Relaxed structures from a DFT study of these cases:
- the reaction O-H* + HfI4 → O-HfI3* + HI at a full inhibitor layer of acetic acid (bound by AcOH + OH* → C2H3O2* + H2O; 3.4 per nm²), less one molecule per cell, on amorphous SiO2 with 4.1 OH per nm²
- HfI4 adsorbed on a full inhibitor layer of acetic acid (bound by AcOH + OH* → C2H3O2* + H2O; 3.4 per nm²), less one molecule per cell, on amorphous SiO2 with 4.1 OH per nm²
- the reaction O-H* + HfI4 → O-HfI3* + HI at a full inhibitor layer of acetic acid (bound by AcOH + OH* → C2H3O2* + H2O; 3.4 per nm²) on amorphous SiO2 with 4.1 OH per nm²
- the reaction [C2H3O2]* + HfI4 → I* + [C2H3O2]HfI3 at a full inhibitor layer of acetic acid (bound by AcOH + OH* → C2H3O2* + H2O; 3.4 per nm²), less one molecule per cell, on amorphous SiO2 with 4.1 OH per nm²
- the reaction [C2H3O2]* + HfI4 → I* + [C2H3O2]HfI3 at a full inhibitor layer of acetic acid (bound by AcOH + OH* → C2H3O2* + H2O; 3.4 per nm²) on amorphous SiO2 with 4.1 OH per nm²
- HfI4 adsorbed on a full inhibitor layer of acetic acid (bound by AcOH + OH* → C2H3O2* + H2O; 3.4 per nm²) on amorphous SiO2 with 4.1 OH per nm²

They can include metastable forms and reference structures, such as a clean host or a free molecule. Learned potentials proposed many of the starting structures, and made any amorphous part.

A slab (C10H22HfI4O65Si29), relaxed in r2SCAN+rVV10 with the first 34 atoms held:
131
Lattice="12.0481 0 0 -0.1842 12.0409 0 0 0 30" pbc="T T F"
H 6.495 8.504 6
H 1.397 2.37 6.221
H 5.891 4.253 6.189
H 11.44 11.547 6.235
O 0.269 11.591 6.618
O 0.771 2.226 6.933
O 8.161 3.645 7.092
H 10.633 4.226 7.212
Si 6.606 3.958 7.436
Si 6.571 8.685 7.449
Si 0.771 0.764 7.654
O 7.192 10.182 7.744
H 2.94 4.14 7.884
Si 9.444 3.98 8.027
O 5.941 2.668 8.148
O 7.549 7.546 8.092
O 5.076 8.57 8.086
O 2.237 0.405 8.21
O 6.488 5.182 8.481
O 9.145 0.083 8.704
O 11.695 0.874 8.784
O 9.067 5.368 8.81
O 3.884 10.753 8.875
O 9.703 2.679 8.951
Si 7.654 6.183 8.968
Si 7.948 10.878 9.001
Si 3.326 0.06 9.346
Si 10.2 1.178 9.301
Si 4.285 9.267 9.312
O 8.806 9.659 9.647
O 2.968 8.441 9.835
O 6.863 11.426 10.101
O 5.329 9.28 10.562
O 2.308 11.819 10.685
Si 3.004 4.297 9.331
O 3.003 5.892 9.479
O 4.475 1.161 9.658
Si 5.356 2.516 9.662
O 4.375 3.746 9.99
O 1.791 3.583 10.136
O 7.281 6.476 10.504
Si 2.838 7.025 10.588
O 6.532 2.626 10.792
O 10.337 1.111 10.909
Si 9.203 9.474 11.211
O 1.407 6.788 11.312
O 10.678 10.02 11.473
O 11.733 3.288 11.568
O 4.133 7.038 11.589
Si 1.307 3.317 11.665
O 9.01 7.959 11.724
Si 7.114 11.475 11.712
O 9.032 3.17 11.805
Si 10.459 2.373 11.933
Si 7.662 7.086 11.935
Si 4.969 8.406 11.923
Si 7.593 2.435 11.998
Si 2.009 0.296 12.135
O 7.933 0.86 12.073
O 8.179 10.347 12.097
O 1.965 1.928 12.206
O 0.324 11.808 12.302
O 6.408 7.952 12.53
O 1.74 4.577 12.616
Si 1.199 6.107 12.789
Si 11.425 10.616 12.777
O 5.894 11.27 12.764
O 4.005 9.249 12.897
O 7.979 5.896 12.969
O 2.797 11.62 13.21
O 0.2 9.347 13.332
O 10.744 1.843 13.429
O 11.727 6.086 13.383
O 7.033 2.776 13.492
O 1.942 7.223 13.722
O 10.36 11.266 13.844
H 4.813 6.031 13.976
Si 3.342 10.293 13.958
H 5.689 4.534 14.259
Si 1.127 8.492 14.354
Si 5.897 11.314 14.399
Si 10.278 0.709 14.467
Si 8.49 5.794 14.492
O 8.994 4.3 14.745
Si 7.362 1.9 14.832
C 5.13 5.326 14.754
O 9.667 6.865 14.807
O 6.213 0.773 14.934
O 8.749 1.07 14.853
Si 11.25 6.538 14.886
O 2.232 9.541 14.858
O 7.197 10.442 14.935
O 4.527 10.728 14.956
O 1.048 0.386 15.164
H 4.237 4.949 15.246
O 7.238 6.3 15.449
O 0.054 7.831 15.387
O 1.513 4.933 15.512
H 9.294 4 15.634
H 9.542 9.752 15.589
C 5.974 6.075 15.716
O 11.03 0.769 15.937
O 11.413 5.333 16.002
C 7.476 9.7 16.004
C 0.293 0.443 16.102
O 7.142 2.787 16.196
C 0.565 4.734 16.233
O 6.614 9.002 16.524
C 8.881 9.811 16.454
O 5.503 6.539 16.756
H 9.01 10.803 16.9
O 9.169 3.12 17.099
H 9.115 9.048 17.191
C 7.982 2.945 17.261
C 0.538 3.865 17.439
C 0.64 0.146 17.521
H 1.429 3.245 17.471
H 11.675 3.268 17.453
H 1.719 0.132 17.648
H 0.062 11.197 17.77
I 3.48 8.986 18.022
H 0.167 0.857 18.196
H 0.512 4.507 18.323
Hf 6.004 7.879 18.407
I 8.55 6.582 18.477
H 6.684 2.006 18.649
C 7.278 2.918 18.564
H 6.589 3.767 18.612
H 7.993 2.998 19.376
I 6.949 10.056 19.807
I 5.067 6.107 20.271

A slab (C10H22O65Si29), relaxed in r2SCAN+rVV10 with the first 34 atoms held:
126
Lattice="12.0481 0 0 -0.1842 12.0409 0 0 0 27.5" pbc="T T F"
H 6.495 8.504 6
H 1.397 2.37 6.221
H 5.891 4.253 6.189
H 11.44 11.547 6.235
O 0.269 11.591 6.618
O 0.771 2.226 6.933
O 8.161 3.645 7.092
H 10.633 4.226 7.212
Si 6.606 3.958 7.436
Si 6.571 8.685 7.449
Si 0.771 0.764 7.654
O 7.192 10.182 7.743
H 2.94 4.14 7.884
Si 9.444 3.98 8.027
O 5.941 2.668 8.148
O 7.549 7.546 8.092
O 5.076 8.57 8.086
O 2.237 0.405 8.21
O 6.488 5.182 8.481
O 9.145 0.083 8.704
O 11.695 0.874 8.784
O 9.067 5.368 8.81
O 3.884 10.753 8.875
O 9.703 2.679 8.951
Si 7.654 6.183 8.968
Si 7.948 10.878 9
Si 3.326 0.06 9.347
Si 10.2 1.178 9.301
Si 4.285 9.267 9.312
O 8.806 9.659 9.647
O 2.968 8.441 9.835
O 6.863 11.426 10.101
O 5.329 9.28 10.562
O 2.308 11.819 10.685
Si 3.006 4.294 9.33
O 3.005 5.889 9.478
O 4.474 1.162 9.66
Si 5.355 2.517 9.657
O 4.377 3.747 9.99
O 1.798 3.569 10.132
O 7.315 6.442 10.521
Si 2.844 7.025 10.584
O 6.543 2.635 10.767
O 10.341 1.102 10.907
Si 9.19 9.468 11.218
O 1.409 6.785 11.303
O 10.674 9.993 11.492
O 11.748 3.28 11.576
O 4.128 7.044 11.592
Si 1.321 3.307 11.663
O 9.009 7.955 11.74
Si 7.107 11.488 11.712
O 9.054 3.173 11.764
Si 10.47 2.367 11.926
Si 4.973 8.407 11.925
Si 7.609 2.459 11.965
Si 7.666 7.071 11.958
Si 1.993 0.285 12.133
O 7.924 0.878 12.073
O 8.172 10.358 12.099
O 1.969 1.916 12.215
O 0.3 11.814 12.293
O 6.417 7.961 12.493
O 1.764 4.57 12.605
Si 1.225 6.1 12.776
Si 11.421 10.61 12.782
O 5.875 11.303 12.753
O 4.022 9.257 12.911
O 7.951 5.923 13.048
O 2.748 11.587 13.221
O 10.75 1.812 13.417
O 7.062 2.857 13.449
O 11.757 6.068 13.382
O 0.242 9.374 13.351
O 1.96 7.223 13.707
O 10.344 11.238 13.853
Si 3.352 10.288 13.972
H 5.604 4.891 14.068
H 5.225 6.595 14.305
Si 10.241 0.689 14.442
Si 1.155 8.487 14.353
Si 5.879 11.4 14.391
O 9.277 4.215 14.518
Si 8.566 5.665 14.514
O 8.722 1.091 14.808
Si 7.358 1.954 14.771
C 5.237 5.619 14.792
O 6.155 0.889 14.863
Si 11.287 6.51 14.881
O 9.702 6.794 14.856
O 2.28 9.5 14.906
O 4.509 10.808 14.964
H 4.231 5.366 15.117
O 7.176 10.644 15.061
O 0.996 0.283 15.213
O 6.421 8.542 15.309
H 9.512 3.862 15.402
O 0.08 7.817 15.385
O 1.589 4.923 15.468
C 7.244 9.379 15.56
O 7.481 5.78 15.722
H 9.345 9.347 15.827
O 10.973 0.749 15.931
O 11.5 5.313 16.012
C 6.138 5.717 15.977
C 0.212 0.376 16.123
O 7.194 2.85 16.141
C 0.637 4.677 16.167
C 8.446 9.209 16.431
H 8.447 8.218 16.874
O 9.246 3.191 16.991
O 5.774 5.747 17.12
H 11.764 3.044 17.156
C 8.048 3.098 17.156
H 8.447 9.984 17.2
H 1.515 3.093 17.271
C 0.598 3.675 17.27
C 0.512 0.073 17.555
H 1.402 12.038 17.699
H -0.137 11.157 17.805
H 0.075 0.825 18.21
H 0.487 4.2 18.221
H 6.764 4.206 18.382
C 7.351 3.285 18.455
H 6.651 2.467 18.626
H 8.075 3.362 19.26

A slab (C10H22HfI4O65Si29), relaxed in r2SCAN+rVV10 with the first 34 atoms held:
131
Lattice="12.0481 0 0 -0.1842 12.0409 0 0 0 30" pbc="T T F"
H 6.495 8.504 6
H 1.397 2.37 6.221
H 5.891 4.253 6.189
H 11.44 11.547 6.235
O 0.269 11.591 6.618
O 0.771 2.226 6.933
O 8.161 3.645 7.092
H 10.633 4.226 7.212
Si 6.606 3.958 7.436
Si 6.571 8.685 7.449
Si 0.771 0.764 7.654
O 7.192 10.182 7.744
H 2.94 4.14 7.884
Si 9.444 3.98 8.027
O 5.941 2.668 8.148
O 7.549 7.546 8.092
O 5.076 8.57 8.086
O 2.237 0.405 8.21
O 6.488 5.182 8.481
O 9.145 0.083 8.704
O 11.695 0.874 8.784
O 9.067 5.368 8.81
O 3.884 10.753 8.875
O 9.703 2.679 8.951
Si 7.654 6.183 8.968
Si 7.948 10.878 9.001
Si 3.326 0.06 9.346
Si 10.2 1.178 9.301
Si 4.285 9.267 9.312
O 8.806 9.659 9.647
O 2.968 8.441 9.835
O 6.863 11.426 10.101
O 5.329 9.28 10.562
O 2.308 11.819 10.685
Si 3.002 4.296 9.327
O 3.006 5.891 9.451
O 4.474 1.164 9.658
Si 5.351 2.521 9.661
O 4.372 3.749 9.987
O 1.794 3.595 10.147
O 7.341 6.392 10.557
Si 2.842 7.021 10.559
O 6.515 2.648 10.804
O 10.3 1.066 10.905
O 1.38 6.824 11.231
Si 9.197 9.456 11.219
O 11.715 3.238 11.515
O 10.688 9.956 11.499
O 4.12 7.028 11.569
O 9.042 3.176 11.704
Si 1.278 3.314 11.662
O 8.979 7.949 11.747
Si 7.104 11.467 11.704
Si 10.439 2.347 11.899
Si 4.947 8.4 11.911
Si 7.61 2.465 11.975
Si 7.642 7.062 12.001
Si 1.972 0.297 12.122
O 7.855 0.875 12.116
O 8.206 10.38 12.089
O 1.95 1.932 12.212
O 0.277 11.826 12.259
O 6.384 7.972 12.497
O 1.608 4.611 12.605
Si 1.106 6.16 12.685
O 5.849 11.183 12.687
Si 11.418 10.616 12.784
O 3.96 9.231 12.881
O 7.88 6.035 13.249
O 11.629 6.254 13.241
O 2.722 11.589 13.21
O 10.654 1.846 13.408
O 0.258 9.393 13.358
O 7.231 2.902 13.506
O 1.907 7.173 13.69
O 10.335 11.258 13.831
Si 3.31 10.277 13.941
H 5.933 4.611 14.128
Si 1.141 8.471 14.35
Si 5.858 11.337 14.313
Si 10.255 0.697 14.457
I 4.373 4.754 14.532
O 6.11 0.86 14.645
Si 7.352 1.862 14.754
Si 8.242 6.349 14.818
Si 11.183 6.598 14.789
O 9.666 7.118 14.782
O 8.718 1.018 14.878
O 2.294 9.45 14.901
O 7.168 10.518 14.898
O 4.495 10.765 14.917
O 0.994 0.085 15.156
O 7.054 7.449 15.314
O 0.644 3.472 15.387
O 0.097 7.782 15.383
H 4.602 8.063 15.441
O 11.332 5.228 15.643
H 9.364 9.754 15.756
O 11.06 0.836 15.882
O 8.233 5.184 15.886
C 0.37 4.467 15.999
C 0.319 0.524 16.056
O 7.146 2.703 16.133
C 7.486 10.698 16.213
H 4.511 1.929 16.291
C 6.349 7.375 16.425
C 5.06 8.104 16.426
C 8.795 10.121 16.605
H 5.241 9.153 16.673
C 6.216 2.959 17.026
O 6.728 11.272 16.959
H 1.339 6.033 17.076
C 5.08 2.028 17.215
C 1.082 4.98 17.205
H 4.408 7.681 17.186
H 9.352 10.876 17.161
H 8.623 9.297 17.302
C 0.783 0.77 17.448
H 1.971 4.385 17.399
O 6.727 6.768 17.43
H 5.481 1.038 17.45
H 1.812 0.439 17.558
H 0.695 1.836 17.663
O 6.366 3.958 17.73
Hf 8.177 5.206 17.949
H 4.452 2.395 18.021
H 0.397 4.934 18.056
H 0.134 0.254 18.158
I 9.762 2.984 18.331
I 10.128 7.128 18.399
I 7.202 5.422 20.54

A slab (C10H21HfI3O65Si29), relaxed in r2SCAN+rVV10 with the first 34 atoms held:
129
Lattice="12.0481 0 0 -0.1842 12.0409 0 0 0 30" pbc="T T F"
H 6.495 8.504 6
H 1.397 2.37 6.221
H 5.891 4.253 6.189
H 11.44 11.547 6.235
O 0.269 11.591 6.618
O 0.771 2.226 6.933
O 8.161 3.645 7.092
H 10.633 4.226 7.212
Si 6.606 3.958 7.436
Si 6.571 8.685 7.449
Si 0.771 0.764 7.654
O 7.192 10.182 7.744
H 2.94 4.14 7.884
Si 9.444 3.98 8.027
O 5.941 2.668 8.148
O 7.549 7.546 8.092
O 5.076 8.57 8.086
O 2.237 0.405 8.21
O 6.488 5.182 8.481
O 9.145 0.083 8.704
O 11.695 0.874 8.784
O 9.067 5.368 8.81
O 3.884 10.753 8.875
O 9.703 2.679 8.951
Si 7.654 6.183 8.968
Si 7.948 10.878 9.001
Si 3.326 0.06 9.346
Si 10.2 1.178 9.301
Si 4.285 9.267 9.312
O 8.806 9.659 9.647
O 2.968 8.441 9.835
O 6.863 11.426 10.101
O 5.329 9.28 10.562
O 2.308 11.819 10.685
Si 2.999 4.296 9.329
O 3 5.891 9.458
O 4.473 1.164 9.659
Si 5.351 2.522 9.658
O 4.37 3.749 9.986
O 1.794 3.593 10.155
O 7.34 6.396 10.553
Si 2.844 7.022 10.567
O 6.522 2.654 10.788
O 10.308 1.077 10.906
Si 9.201 9.459 11.218
O 1.393 6.816 11.259
O 11.726 3.252 11.544
O 10.693 9.955 11.504
O 4.125 7.027 11.575
O 9.046 3.18 11.715
Si 1.292 3.314 11.676
O 8.981 7.953 11.743
Si 7.108 11.472 11.704
Si 10.445 2.354 11.906
Si 4.953 8.401 11.912
Si 7.605 2.479 11.971
Si 7.647 7.063 11.995
Si 1.972 0.29 12.125
O 7.849 0.885 12.114
O 8.216 10.391 12.087
O 1.956 1.925 12.218
O 0.28 11.817 12.272
O 6.39 7.974 12.494
O 1.665 4.6 12.623
Si 1.14 6.144 12.716
O 5.858 11.171 12.688
Si 11.415 10.611 12.796
O 3.963 9.227 12.884
O 7.895 6.027 13.228
O 2.724 11.585 13.214
O 11.662 6.216 13.274
O 10.658 1.842 13.412
O 0.248 9.385 13.377
O 7.19 2.924 13.487
O 1.928 7.172 13.715
O 10.326 11.259 13.837
Si 3.312 10.273 13.944
Si 5.861 11.341 14.313
Si 1.143 8.465 14.365
Si 10.237 0.7 14.459
O 6.097 0.87 14.616
Si 7.331 1.883 14.728
Si 8.244 6.335 14.796
Si 11.188 6.583 14.808
O 9.671 7.106 14.778
O 8.701 1.047 14.867
O 2.293 9.453 14.908
O 7.164 10.534 14.923
O 4.498 10.765 14.917
O 0.974 0.107 15.177
O 7.035 7.426 15.266
O 0.102 7.769 15.398
H 4.522 7.839 15.406
O 0.598 3.454 15.455
H 4.351 2.501 15.747
O 11.308 5.23 15.69
H 9.358 9.837 15.848
O 11.025 0.825 15.896
O 8.228 5.184 15.878
C 0.283 0.519 16.078
O 7.107 2.717 16.116
C 0.323 4.447 16.068
C 7.45 10.745 16.247
C 6.347 7.381 16.386
C 5.016 8.028 16.359
H 5.134 9.11 16.453
C 4.781 2.42 16.748
C 8.733 10.14 16.684
C 6.08 3.137 16.816
H 4.948 1.357 16.932
O 6.684 11.357 16.951
H 1.257 5.995 17.201
H 4.421 7.673 17.196
C 1.002 4.939 17.301
H 8.518 9.258 17.294
H 9.248 10.844 17.338
O 6.766 6.846 17.415
C 0.724 0.735 17.483
H 4.103 2.841 17.483
H 1.886 4.343 17.51
H 1.759 0.427 17.6
O 6.242 4.108 17.554
H 0.603 1.79 17.731
Hf 8.141 5.211 17.934
H 0.295 4.873 18.132
H 0.079 0.178 18.165
I 9.674 2.968 18.358
I 10.081 7.119 18.461
I 7.043 5.336 20.479

A slab (C10H22O65Si29), relaxed in r2SCAN+rVV10 with the first 34 atoms held:
126
Lattice="12.0481 0 0 -0.1842 12.0409 0 0 0 27.5" pbc="T T F"
H 6.495 8.504 6
H 1.397 2.37 6.221
H 5.891 4.253 6.189
H 11.44 11.547 6.235
O 0.269 11.591 6.618
O 0.771 2.226 6.933
O 8.161 3.645 7.092
H 10.633 4.226 7.212
Si 6.606 3.958 7.436
Si 6.571 8.685 7.449
Si 0.771 0.764 7.654
O 7.192 10.182 7.743
H 2.94 4.14 7.884
Si 9.444 3.98 8.027
O 5.941 2.668 8.148
O 7.549 7.546 8.092
O 5.076 8.57 8.086
O 2.237 0.405 8.21
O 6.488 5.182 8.481
O 9.145 0.083 8.704
O 11.695 0.874 8.784
O 9.067 5.368 8.81
O 3.884 10.753 8.875
O 9.703 2.679 8.951
Si 7.654 6.183 8.968
Si 7.948 10.878 9
Si 3.326 0.06 9.347
Si 10.2 1.178 9.301
Si 4.285 9.267 9.312
O 8.806 9.659 9.647
O 2.968 8.441 9.835
O 6.863 11.426 10.101
O 5.329 9.28 10.562
O 2.308 11.819 10.685
Si 3.002 4.296 9.33
O 2.994 5.89 9.476
O 4.472 1.165 9.659
Si 5.353 2.521 9.656
O 4.375 3.751 9.988
O 1.796 3.568 10.132
O 7.308 6.459 10.516
Si 2.841 7.026 10.586
O 6.543 2.649 10.761
O 10.334 1.104 10.908
Si 9.202 9.481 11.214
O 1.406 6.79 11.306
O 10.689 9.999 11.484
O 11.746 3.278 11.571
O 4.133 7.038 11.585
Si 1.319 3.306 11.664
O 9.012 7.969 11.732
Si 7.104 11.487 11.712
O 9.049 3.179 11.766
Si 10.463 2.371 11.924
Si 4.974 8.403 11.927
Si 7.599 2.471 11.967
Si 7.675 7.081 11.951
Si 2 0.284 12.137
O 7.898 0.887 12.077
O 8.195 10.381 12.09
O 1.973 1.917 12.214
O 0.305 11.819 12.3
O 6.413 7.947 12.519
O 1.754 4.572 12.606
O 5.874 11.26 12.741
Si 1.211 6.102 12.776
Si 11.42 10.617 12.785
O 4.006 9.243 12.905
O 7.996 5.918 13.014
O 2.752 11.584 13.226
O 10.735 1.833 13.422
O 7.052 2.882 13.445
O 11.745 6.067 13.389
O 0.228 9.377 13.363
O 1.948 7.221 13.711
H 5.426 5.334 13.76
O 10.337 11.257 13.842
Si 3.353 10.278 13.974
Si 10.222 0.702 14.437
Si 1.146 8.489 14.36
Si 5.883 11.381 14.38
Si 8.527 5.72 14.525
O 9.166 4.25 14.664
H 4.088 6.075 14.687
O 6.118 0.889 14.787
O 8.695 1.086 14.793
Si 7.324 1.949 14.752
C 5.068 5.61 14.755
Si 11.277 6.514 14.89
O 9.696 6.815 14.866
O 2.273 9.499 14.907
O 7.165 10.502 14.925
O 4.522 10.772 14.959
O 0.968 0.285 15.235
H 5.005 4.684 15.33
C 6.043 6.534 15.404
O 0.078 7.814 15.394
O 1.57 4.91 15.489
H 9.365 3.926 15.57
O 7.301 5.982 15.568
H 9.39 9.521 15.713
O 5.814 7.632 15.82
O 10.938 0.758 15.932
O 11.479 5.312 16.016
C 0.173 0.37 16.137
O 7.156 2.809 16.14
C 0.606 4.659 16.17
C 7.586 10.536 16.22
H 8.14 8.524 16.433
C 8.623 9.502 16.488
O 7.143 11.326 17.017
H 11.684 3.041 17.148
O 9.138 3.182 17.117
C 7.972 2.869 17.213
H 1.437 3.018 17.227
C 0.543 3.636 17.254
H 9.052 9.651 17.475
C 0.448 0.042 17.568
H 1.335 12.006 17.733
H 11.846 11.118 17.787
H -0.007 0.777 18.23
H 0.473 4.147 18.217
H 7.019 1.459 18.434
C 7.28 2.521 18.481
H 6.347 3.08 18.557
H 7.923 2.717 19.334

A slab (C10H22HfI4O65Si29), relaxed in r2SCAN+rVV10 with the first 34 atoms held:
131
Lattice="12.0481 0 0 -0.1842 12.0409 0 0 0 30" pbc="T T F"
H 6.495 8.504 6
H 1.397 2.37 6.221
H 5.891 4.253 6.189
H 11.44 11.547 6.235
O 0.269 11.591 6.618
O 0.771 2.226 6.933
O 8.161 3.645 7.092
H 10.633 4.226 7.212
Si 6.606 3.958 7.436
Si 6.571 8.685 7.449
Si 0.771 0.764 7.654
O 7.192 10.182 7.744
H 2.94 4.14 7.884
Si 9.444 3.98 8.027
O 5.941 2.668 8.148
O 7.549 7.546 8.092
O 5.076 8.57 8.086
O 2.237 0.405 8.21
O 6.488 5.182 8.481
O 9.145 0.083 8.704
O 11.695 0.874 8.784
O 9.067 5.368 8.81
O 3.884 10.753 8.875
O 9.703 2.679 8.951
Si 7.654 6.183 8.968
Si 7.948 10.878 9.001
Si 3.326 0.06 9.346
Si 10.2 1.178 9.301
Si 4.285 9.267 9.312
O 8.806 9.659 9.647
O 2.968 8.441 9.835
O 6.863 11.426 10.101
O 5.329 9.28 10.562
O 2.308 11.819 10.685
Si 3.003 4.294 9.33
O 3.014 5.89 9.46
O 4.471 1.162 9.658
Si 5.352 2.517 9.653
O 4.369 3.742 9.991
O 1.792 3.594 10.153
O 7.324 6.451 10.523
Si 2.86 7.022 10.569
O 6.545 2.645 10.747
O 10.323 1.095 10.908
Si 9.207 9.486 11.215
O 1.41 6.799 11.265
O 10.688 10.016 11.492
O 11.731 3.261 11.568
O 4.14 7.029 11.578
Si 1.3 3.305 11.674
O 9.024 7.972 11.734
Si 7.098 11.477 11.712
O 9.035 3.169 11.775
Si 10.447 2.357 11.931
Si 4.981 8.397 11.925
Si 7.583 2.463 11.967
Si 7.692 7.077 11.958
Si 1.998 0.282 12.139
O 7.878 0.88 12.084
O 8.193 10.377 12.089
O 1.975 1.922 12.223
O 0.301 11.832 12.321
O 6.42 7.938 12.513
O 1.694 4.583 12.632
Si 1.159 6.124 12.718
O 5.862 11.225 12.727
Si 11.407 10.633 12.804
O 3.992 9.226 12.893
O 8.034 5.928 13.032
O 2.744 11.581 13.237
O 11.669 6.147 13.275
O 10.721 1.824 13.427
O 7.001 2.879 13.427
O 0.219 9.386 13.37
O 1.894 7.179 13.725
H 5.388 5.355 13.752
O 10.315 11.267 13.853
Si 3.347 10.259 13.969
Si 1.12 8.482 14.366
Si 5.881 11.351 14.367
Si 10.189 0.711 14.455
Si 8.508 5.646 14.55
H 4.108 6.306 14.57
O 6.092 0.866 14.743
Si 7.278 1.952 14.742
O 9.09 4.151 14.665
C 5.025 5.738 14.709
O 8.658 1.109 14.789
Si 11.306 6.467 14.846
O 2.271 9.469 14.895
O 7.178 10.495 14.906
O 9.72 6.666 14.979
O 4.518 10.747 14.953
C 6.067 6.593 15.343
O 0.887 0.131 15.388
H 3.904 2.3 15.441
H 4.838 4.879 15.356
O 0.028 7.803 15.374
H 9.259 3.813 15.58
O 7.261 5.92 15.559
O 5.943 7.728 15.696
H 9.419 9.635 15.797
O 10.872 0.792 15.954
O 6.994 2.8 16.119
I 0.12 4.558 16.137
C 7.537 10.538 16.225
C 0.072 0.363 16.251
H 2.818 1.133 16.261
C 3.584 1.893 16.399
H 8.199 8.564 16.467
C 8.621 9.569 16.539
H 4.466 1.429 16.852
O 7.003 11.293 16.998
O 8.953 3.242 17.118
C 7.758 3.052 17.202
C 3.12 2.985 17.277
O 3.68 4.135 17.268
H 8.998 9.741 17.543
C 0.279 0.219 17.719
H 1.107 11.929 17.931
I 2.69 7.418 17.981
O 2.146 2.848 18.096
H 11.421 11.54 18.108
H 0.083 1.172 18.213
H 6.13 3.781 18.333
C 6.968 3.094 18.458
H 6.55 2.101 18.644
Hf 2.388 4.871 18.845
H 7.592 3.399 19.292
I 0.024 4.755 20.175
I 4.156 4.584 20.838

A slab (C8H19IO63Si29), relaxed in r2SCAN+rVV10 with the first 34 atoms held:
120
Lattice="12.0481 0 0 -0.1842 12.0409 0 0 0 30" pbc="T T F"
H 6.495 8.504 6
H 1.397 2.37 6.221
H 5.891 4.253 6.189
H 11.44 11.547 6.235
O 0.269 11.591 6.618
O 0.771 2.226 6.933
O 8.161 3.645 7.092
H 10.633 4.226 7.212
Si 6.606 3.958 7.436
Si 6.571 8.685 7.449
Si 0.771 0.764 7.654
O 7.192 10.182 7.744
H 2.94 4.14 7.884
Si 9.444 3.98 8.027
O 5.941 2.668 8.148
O 7.549 7.546 8.092
O 5.076 8.57 8.086
O 2.237 0.405 8.21
O 6.488 5.182 8.481
O 9.145 0.083 8.704
O 11.695 0.874 8.784
O 9.067 5.368 8.81
O 3.884 10.753 8.875
O 9.703 2.679 8.951
Si 7.654 6.183 8.968
Si 7.948 10.878 9.001
Si 3.326 0.06 9.346
Si 10.2 1.178 9.301
Si 4.285 9.267 9.312
O 8.806 9.659 9.647
O 2.968 8.441 9.835
O 6.863 11.426 10.101
O 5.329 9.28 10.562
O 2.308 11.819 10.685
Si 3.002 4.297 9.33
O 3.008 5.893 9.464
O 4.472 1.163 9.657
Si 5.351 2.519 9.654
O 4.37 3.746 9.989
O 1.792 3.599 10.152
O 7.324 6.449 10.524
Si 2.854 7.024 10.575
O 6.538 2.646 10.758
O 10.322 1.099 10.907
Si 9.201 9.486 11.216
O 1.407 6.8 11.279
O 10.68 10.023 11.489
O 11.732 3.271 11.56
O 4.137 7.03 11.581
Si 1.302 3.309 11.673
O 9.021 7.973 11.736
Si 7.097 11.481 11.712
O 9.034 3.177 11.766
Si 10.447 2.368 11.92
Si 4.98 8.396 11.926
Si 7.587 2.463 11.97
Si 7.692 7.075 11.96
Si 1.997 0.288 12.136
O 7.887 0.881 12.081
O 8.185 10.374 12.092
O 1.975 1.926 12.215
O 0.296 11.843 12.296
O 6.417 7.931 12.518
O 1.698 4.583 12.636
Si 1.163 6.122 12.734
O 5.86 11.242 12.73
Si 11.415 10.64 12.789
O 3.997 9.227 12.898
O 8.036 5.926 13.035
O 2.743 11.576 13.223
O 11.682 6.133 13.314
O 0.244 9.395 13.331
O 10.718 1.835 13.414
O 7.027 2.872 13.442
H 5.436 5.274 13.731
O 1.901 7.183 13.734
O 10.339 11.267 13.861
Si 3.346 10.266 13.966
Si 1.123 8.497 14.349
Si 10.213 0.718 14.447
Si 5.875 11.36 14.37
Si 8.521 5.664 14.553
H 4.089 6.032 14.625
O 9.108 4.173 14.688
C 5.065 5.564 14.716
O 6.102 0.868 14.767
O 8.677 1.084 14.797
Si 7.3 1.937 14.752
Si 11.313 6.485 14.879
O 2.269 9.48 14.897
O 7.159 10.481 14.908
O 9.722 6.694 14.976
O 4.516 10.751 14.952
O 0.954 0.321 15.227
H 4.999 4.647 15.305
C 6.025 6.503 15.37
O 0.022 7.85 15.364
H 9.296 3.849 15.601
O 7.28 5.964 15.565
H 9.376 9.495 15.704
O 5.778 7.606 15.761
O 10.94 0.862 15.925
C 0.209 0.625 16.127
O 7.077 2.785 16.138
C 7.575 10.515 16.206
I 0.146 4.712 16.303
H 8.125 8.503 16.433
C 8.61 9.481 16.479
O 7.128 11.306 16.998
C 7.863 2.866 17.233
O 9.029 3.185 17.161
H 9.043 9.635 17.463
C 0.591 0.775 17.562
H 1.665 0.667 17.675
H 0.25 1.741 17.935
H 0.075 0.011 18.146
H 6.9 1.464 18.454
C 7.141 2.53 18.488
H 6.197 3.073 18.53
H 7.758 2.751 19.353

A molecule (C2H3HfI3O2), relaxed in r2SCAN+rVV10:
11
C2H3HfI3O2
C 0.237 -1.196 -1.788
C 0.043 -0.406 -0.551
O 0.377 0.836 -0.504
O -0.439 -0.902 0.512
H -0.244 -2.166 -1.706
H 1.31 -1.328 -1.945
H -0.144 -0.636 -2.641
Hf -0.21 1.023 1.528
I -2.805 1.147 2.191
I 1.35 0.002 3.454
I 0.526 3.625 1.45
